Relaxed crystal structures

Co3PdPt2 (P4/mmm), relaxed in r2SCAN:
{"group": "P4/mmm", "cell": {"a": 2.667, "c": 11.216}, "sites": [["Pd", "1a", 0, 0, 0], ["Co", "1d", 0.5, 0.5, 0.5], ["Co", "2h", 0.5, 0.5, 0.1667], ["Pt", "2g", 0, 0, 0.3328]]}

Co3PdPt2 (P63/mcm), relaxed in r2SCAN:
{"group": "P6_3/mcm", "cell": {"a": 4.65, "c": 8.555}, "sites": [["Pd", "2b", 0, 0, 0], ["Pt", "4d", "1/3", "2/3", 0], ["Co", "6g", 0.344, 0, 0.25]]}

Co3Ni2Pt (C2/m), relaxed in r2SCAN:
{"group": "C2/m", "cell": {"a": 4.387, "b": 7.594, "c": 8.459, "beta": 100.5}, "sites": [["Pt", "4i", 0.867, 0, 0.1315], ["Ni", "8j", 0.8718, 0.3323, 0.1325], ["Co", "4i", 0.6194, 0, 0.3822], ["Co", "8j", 0.6282, 0.3312, 0.3826]]}

Co3Ni2Pt (C2), relaxed in r2SCAN:
{"group": "C2", "cell": {"a": 4.4, "b": 7.621, "c": 8.401, "beta": 99.63}, "sites": [["Pt", "4c", 0.866, 0, 0.1317], ["Ni", "4c", 0.8712, 0.3314, 0.1305], ["Co", "4c", 0.8711, 0.6694, 0.1343], ["Ni", "4c", 0.6191, -0.0046, 0.3817], ["Co", "4c", 0.6241, 0.325, 0.381], ["Co", "4c", 0.6258, 0.6661, 0.3814]]}
